Relaxed surfaces of CdSc2Se4 (Fd-3m)

Miller indices refer to the conventional cell with roughly a = 11.2 Å. A slab's termination, or an adsorbate's site, needn't be the most stable one. Unless it was free, the lattice is the bulk crystal's, which may come from another functional.

A (100) slab (8 Cd, 16 Sc and 32 Se atoms), relaxed in r2SCAN+rVV10 with the first 26 atoms held:
56
Lattice="7.9401 0 0 0 15.8802 0 0 0 26.129" pbc="T T F"
Se 3.97 0.153 11.553
Se 3.97 3.817 11.553
Se 3.97 8.093 11.553
Se 3.97 11.757 11.553
Sc 1.985 1.985 11.661
Sc 5.955 1.985 11.661
Sc 1.985 9.925 11.661
Sc 5.955 9.925 11.661
Se 0 0.153 11.769
Se 0 3.817 11.769
Se 0 8.093 11.769
Se 0 11.757 11.769
Cd 3.97 5.955 13.065
Cd 3.97 13.895 13.065
Se 1.832 1.985 14.36
Se 6.108 1.985 14.36
Se 1.832 9.925 14.36
Se 6.108 9.925 14.36
Sc 0 0 14.468
Sc 0 3.97 14.468
Sc 0 7.94 14.468
Sc 0 11.91 14.468
Se 1.832 5.955 14.576
Se 6.108 5.955 14.576
Se 1.832 13.895 14.576
Se 6.108 13.895 14.576
Se 2.153 6.04 8.536
Se 5.788 6.04 8.536
Se 2.153 13.81 8.536
Se 5.788 13.81 8.536
Cd 0 1.985 8.746
Se 2.419 1.985 8.819
Se 5.521 1.985 8.819
Sc 3.97 4.337 9.014
Sc 3.97 8.059 8.995
Se 2.11 9.925 8.953
Se 5.831 9.925 8.953
Sc 3.97 11.791 8.995
Sc 3.97 15.513 9.014
Cd 0 6.1 10.042
Cd 0 13.75 10.042
Cd 3.97 9.925 15.986
Cd 3.97 1.985 16.13
Sc 2.117 6.139 17.121
Sc 5.823 6.139 17.121
Sc 2.117 13.711 17.121
Sc 5.823 13.711 17.121
Se 0 7.764 17.169
Se 0 12.087 17.169
Se 0 4.401 17.325
Se 0 15.449 17.325
Cd 0 1.985 17.513
Se 3.97 4.24 17.497
Se 3.97 15.61 17.497
Se 3.97 7.867 17.651
Se 3.97 11.984 17.651

A (111) slab (8 Cd, 16 Sc and 32 Se atoms), relaxed in r2SCAN+rVV10:
56
Lattice="7.9401 0 0 0 13.7527 0 0 0 27.8661" pbc="T T F"
Sc 5.955 3.39 8.031
Se 1.985 8.229 8.927
Se 0.283 11.379 8.947
Se 3.687 11.379 8.947
Se 5.955 1.198 9.146
Se 4.027 4.491 9.08
Se 7.883 4.491 9.08
Se 1.985 1.178 9.241
Se 5.955 8.002 9.167
Cd 5.955 12.211 9.532
Cd 1.985 6.001 10.095
Sc 0.033 9.212 10.454
Sc 3.937 9.212 10.454
Sc 5.955 5.872 10.65
Sc 1.985 12.586 10.574
Sc 0.094 2.191 10.738
Sc 3.876 2.191 10.738
Se 5.955 3.462 11.999
Se 1.985 10.292 12.023
Se 4.065 6.957 12.199
Se 7.845 6.957 12.199
Se 5.955 10.154 12.17
Se 0.142 0.05 12.302
Se 3.828 0.05 12.302
Se 1.985 3.301 12.292
Cd 1.985 5.753 13.341
Cd 5.955 12.54 13.281
Sc 5.955 8.102 13.876
Sc 1.985 1.066 13.99
Cd 5.955 3.415 14.525
Cd 1.985 10.381 14.585
Se 5.955 5.867 15.574
Se 4.112 9.118 15.564
Se 7.798 9.118 15.564
Se 0.095 2.212 15.667
Se 3.875 2.212 15.667
Se 1.985 12.768 15.696
Se 5.955 12.629 15.843
Se 1.985 5.706 15.868
Sc 4.064 6.977 17.128
Sc 7.846 6.977 17.128
Sc 1.985 3.297 17.216
Sc 5.955 10.336 17.292
Sc 4.003 13.709 17.413
Sc 7.908 13.709 17.413
Cd 5.955 3.167 17.771
Cd 1.985 10.71 18.334
Se 5.955 7.99 18.625
Se 1.985 1.166 18.699
Se 1.985 7.97 18.72
Se 0.057 4.678 18.786
Se 3.913 4.678 18.786
Se 5.955 0.94 18.939
Se 4.253 11.542 18.919
Se 7.657 11.542 18.919
Sc 1.985 5.778 19.835

A (100) slab (4 Cd, 8 Sc and 16 Se atoms), relaxed in r2SCAN+rVV10 with the first 14 atoms held:
28
Lattice="7.9401 0 0 0 7.9401 0 0 0 24.8335" pbc="T T F"
Cd 1.985 0 10.257
Se 4.123 3.97 11.553
Se 7.787 3.97 11.553
Sc 5.955 1.985 11.661
Sc 5.955 5.955 11.661
Se 4.123 0 11.769
Se 7.787 0 11.769
Cd 1.985 3.97 13.065
Se 5.955 1.832 14.36
Se 5.955 6.108 14.36
Sc 0 0 14.468
Sc 3.97 0 14.468
Se 1.985 1.832 14.576
Se 1.985 6.108 14.576
Se 1.985 2.109 8.591
Se 1.985 5.831 8.591
Se 5.955 2.4 8.673
Se 5.955 5.54 8.673
Sc 0.221 3.97 9.039
Sc 3.749 3.97 9.039
Cd 5.955 0 9.108
Cd 5.955 3.97 16.256
Se 0.132 0 17.092
Se 3.838 0 17.092
Sc 1.985 1.965 17.145
Sc 1.985 5.975 17.145
Se 0.264 3.97 17.52
Se 3.706 3.97 17.52

A (311) slab (8 Cd, 16 Sc and 32 Se atoms), relaxed in r2SCAN+rVV10 with the first 22 atoms held:
56
Lattice="7.9401 0 0 -3.9701 13.1672 0 0 0 28.4427" pbc="T T F"
Sc 0 3.591 11.78
Sc 3.97 3.591 11.78
Sc 1.985 10.175 11.78
Cd -1.985 7.781 12.203
Se 1.985 5.294 12.463
Se 5.955 5.202 12.659
Se 0.153 11.924 12.724
Se 3.817 11.924 12.724
Sc 5.955 0.599 13.473
Se -0.153 2.44 14.221
Se 4.123 2.44 14.221
Se 1.985 9.162 14.287
Se -1.985 9.07 14.482
Cd 1.985 6.584 14.742
Sc 5.955 4.19 15.166
Sc 0 10.773 15.166
Sc 3.97 10.773 15.166
Cd 1.985 1.796 15.589
Se 1.985 12.476 15.849
Se -1.985 12.384 16.045
Se -0.153 5.939 16.11
Se 4.123 5.939 16.11
Se 3.493 1.42 7.129
Se -1.994 8.202 7.215
Se 1.991 7.918 7.703
Cd 6.119 6.029 8.465
Sc 2.286 2.967 8.625
Sc -0.023 9.457 8.557
Sc 3.989 9.486 8.553
Se -1.978 11.248 8.896
Cd 4.874 0.494 9.037
Se 0.218 4.6 9.179
Se 1.941 11.224 9.205
Se 3.954 4.806 9.325
Sc 1.99 6.561 9.985
Se 2.014 1.892 10.946
Se 0.166 8.326 10.876
Se 3.801 8.367 10.874
Se 5.955 1.867 11.036
Cd -2.002 12.32 11.242
Sc -1.927 7.738 16.977
Se 5.859 3.126 17.648
Se 4.127 9.593 17.583
Se -0.14 9.674 17.657
Se 1.995 3.15 17.793
Cd 5.651 0.538 18.287
Cd 1.988 8.341 18.401
Sc 3.994 4.937 18.466
Sc -2.052 11.485 18.477
Sc -0.06 4.714 18.787
Se 5.918 6.498 19.288
Se 3.844 12.743 19.474
Se 2.018 6.202 19.702
Se -0.443 13.11 19.725
Sc 1.43 1.58 19.796
Se 0.091 3.334 20.927

A (310) slab (12 Cd, 24 Sc and 48 Se atoms), relaxed in r2SCAN+rVV10 with the first 32 atoms held:
84
Lattice="11.229 0 0 0 17.7546 0 0 0 24.8703" pbc="T T F"
Se 2.915 3.414 10.318
Se 2.699 12.291 10.318
Se 5.723 6.146 11.001
Se 11.121 15.023 11.001
Cd 9.825 1.775 11.138
Sc 8.422 6.214 11.138
Cd 7.018 10.653 11.138
Sc 8.422 15.091 11.138
Se 11.121 6.283 11.275
Se 5.723 15.16 11.275
Sc 5.615 0 12.025
Se 2.915 0.137 11.957
Sc 0 8.877 12.025
Se 2.699 9.014 11.957
Se 8.53 8.741 12.094
Se 8.314 17.618 12.094
Se 5.506 2.595 12.776
Se 0.108 11.472 12.776
Sc 2.807 2.663 12.913
Cd 4.211 7.102 12.913
Sc 2.807 11.541 12.913
Cd 1.404 15.979 12.913
Se 0.108 2.732 13.05
Se 5.506 11.609 13.05
Se 8.53 5.463 13.733
Se 8.314 14.341 13.733
Sc 0 5.326 13.801
Sc 5.615 14.204 13.801
Se 2.699 5.19 13.869
Se 2.915 14.067 13.869
Se 11.121 7.921 14.552
Se 5.723 16.798 14.552
Se 10.963 5.188 7.176
Se 5.88 14.065 7.176
Se 5.836 4.66 7.627
Se 11.007 13.537 7.627
Sc 8.406 4.948 7.887
Sc 8.438 13.825 7.887
Cd 10.833 7.562 8.219
Cd 6.01 16.44 8.219
Se 2.89 7.34 8.258
Se 2.725 16.218 8.258
Se 8.161 7.369 8.641
Se 8.683 16.246 8.641
Sc 5.469 7.144 8.658
Sc 0.145 16.021 8.658
Se 0.131 0.903 9.09
Se 5.483 9.78 9.09
Cd 1.451 5.281 9.258
Cd 4.164 14.158 9.258
Se 5.428 0.937 9.351
Se 0.186 9.814 9.351
Sc 2.689 0.793 9.496
Sc 2.926 9.67 9.496
Sc 5.616 3.564 10.149
Se 8.337 3.714 10.129
Sc 11.227 12.442 10.149
Se 8.506 12.592 10.129
Cd 7.16 3.434 14.783
Se 5.657 8.129 14.805
Cd 9.683 12.311 14.783
Se 11.186 17.007 14.805
Sc 8.373 7.968 14.977
Sc 8.47 16.846 14.977
Se 2.605 1.815 15.541
Sc 11.115 1.958 15.474
Se 3.009 10.693 15.541
Sc 5.728 10.835 15.474
Se 8.595 1.575 15.871
Se 8.249 10.453 15.871
Cd 2.002 8.311 16.025
Cd 3.612 17.188 16.025
Se 0.12 4.408 16.332
Sc 2.768 4.429 16.343
Sc 2.847 13.306 16.343
Se 5.494 13.286 16.332
Se 5.358 4.031 16.617
Se 0.256 12.908 16.617
Sc 5.669 6.534 16.884
Sc 11.175 15.411 16.884
Se 8.077 6.975 17.294
Se 8.766 15.852 17.294
Se 3.116 6.725 17.68
Se 2.499 15.602 17.68
